Relaxed structures: Hf2GeAs3

In Hf2GeAs3, every Ge atom was replaced by Si, Ga or Sn. Each began in the structure of Hf2GeAs3, and the atoms and the lattice relaxed within its symmetry.

Hf2GeAs3 (P-4m2), relaxed in BEEF-vdW (VASP):
{"group": "P-4m2", "cell": {"a": 3.725, "c": 8.218}, "sites": [["As", "1b", 0.5, 0.5, 0], ["As", "2g", 0, 0.5, 0.6172], ["Ge", "1a", 0, 0, 0], ["Hf", "2g", 0, 0.5, 0.2684]]}

Hf2GeAs3 (P-4m2), relaxed in SCAN (VASP):
{"group": "P-4m2", "cell": {"a": 3.674, "c": 8.115}, "sites": [["As", "1b", 0.5, 0.5, 0], ["As", "2g", 0, 0.5, 0.615], ["Ge", "1a", 0, 0, 0], ["Hf", "2g", 0, 0.5, 0.2684]]}

Hf2SiAs3 (P-4m2), relaxed in BEEF-vdW (VASP):
{"group": "P-4m2", "cell": {"a": 3.667, "c": 8.208}, "sites": [["As", "1b", 0.5, 0.5, 0], ["As", "2g", 0, 0.5, 0.6155], ["Hf", "2g", 0, 0.5, 0.2638], ["Si", "1a", 0, 0, 0]]}

Hf2SiAs3 (P-4m2), relaxed in SCAN (VASP):
{"group": "P-4m2", "cell": {"a": 3.623, "c": 8.113}, "sites": [["As", "1b", 0.5, 0.5, 0], ["As", "2g", 0, 0.5, 0.6135], ["Hf", "2g", 0, 0.5, 0.2647], ["Si", "1a", 0, 0, 0]]}

Hf2GaAs3 (P-4m2), relaxed in BEEF-vdW (VASP):
{"group": "P-4m2", "cell": {"a": 3.709, "c": 8.248}, "sites": [["As", "1b", 0.5, 0.5, 0], ["As", "2g", 0, 0.5, 0.6199], ["Ga", "1a", 0, 0, 0], ["Hf", "2g", 0, 0.5, 0.2719]]}

Hf2GaAs3 (P-4m2), relaxed in SCAN (VASP):
{"group": "P-4m2", "cell": {"a": 3.645, "c": 8.162}, "sites": [["As", "1b", 0.5, 0.5, 0], ["As", "2g", 0, 0.5, 0.6173], ["Ga", "1a", 0, 0, 0], ["Hf", "2g", 0, 0.5, 0.2714]]}

Hf2SnAs3 (P-4m2), relaxed in PBEsol (our DFT code):
{"group": "P-4m2", "cell": {"a": 3.781, "c": 8.226}, "sites": [["As", "1b", 0.5, 0.5, 0], ["As", "2g", 0, 0.5, 0.6162], ["Hf", "2g", 0, 0.5, 0.2799], ["Sn", "1a", 0, 0, 0]]}

Hf2SnAs3 (P-4m2), relaxed in BEEF-vdW (VASP):
{"group": "P-4m2", "cell": {"a": 3.844, "c": 8.343}, "sites": [["As", "1b", 0.5, 0.5, 0], ["As", "2g", 0, 0.5, 0.6174], ["Hf", "2g", 0, 0.5, 0.2815], ["Sn", "1a", 0, 0, 0]]}

Hf2SnAs3 (P-4m2), relaxed in SCAN (VASP):
{"group": "P-4m2", "cell": {"a": 3.791, "c": 8.242}, "sites": [["As", "1b", 0.5, 0.5, 0], ["As", "2g", 0, 0.5, 0.6154], ["Hf", "2g", 0, 0.5, 0.2815], ["Sn", "1a", 0, 0, 0]]}

Hf2SnAs3 (P-4m2), held on the lattice of Hf2GeAs3, relaxed in r2SCAN (our DFT code):
{"group": "P-4m2", "cell": {"a": 3.695, "c": 8.187}, "sites": [["As", "1b", 0.5, 0.5, 0], ["As", "2g", 0, 0.5, 0.6151], ["Hf", "2g", 0, 0.5, 0.2802], ["Sn", "1a", 0, 0, 0]]}

Hf2SnAs3 (P-4m2), held on the lattice of Hf2GeAs3, relaxed in PBEsol (our DFT code):
{"group": "P-4m2", "cell": {"a": 3.665, "c": 8.109}, "sites": [["As", "1b", 0.5, 0.5, 0], ["As", "2g", 0, 0.5, 0.6141], ["Hf", "2g", 0, 0.5, 0.2779], ["Sn", "1a", 0, 0, 0]]}

Hf2SnAs3 (P-4m2), held on the lattice of Hf2GeAs3, relaxed in BEEF-vdW (VASP):
{"group": "P-4m2", "cell": {"a": 3.725, "c": 8.219}, "sites": [["As", "1b", 0.5, 0.5, 0], ["As", "2g", 0, 0.5, 0.6154], ["Hf", "2g", 0, 0.5, 0.2793], ["Sn", "1a", 0, 0, 0]]}

Hf2SnAs3 (P-4m2), held on the lattice of Hf2GeAs3, relaxed in SCAN (VASP):
{"group": "P-4m2", "cell": {"a": 3.673, "c": 8.116}, "sites": [["As", "1b", 0.5, 0.5, 0], ["As", "2g", 0, 0.5, 0.6136], ["Hf", "2g", 0, 0.5, 0.279], ["Sn", "1a", 0, 0, 0]]}
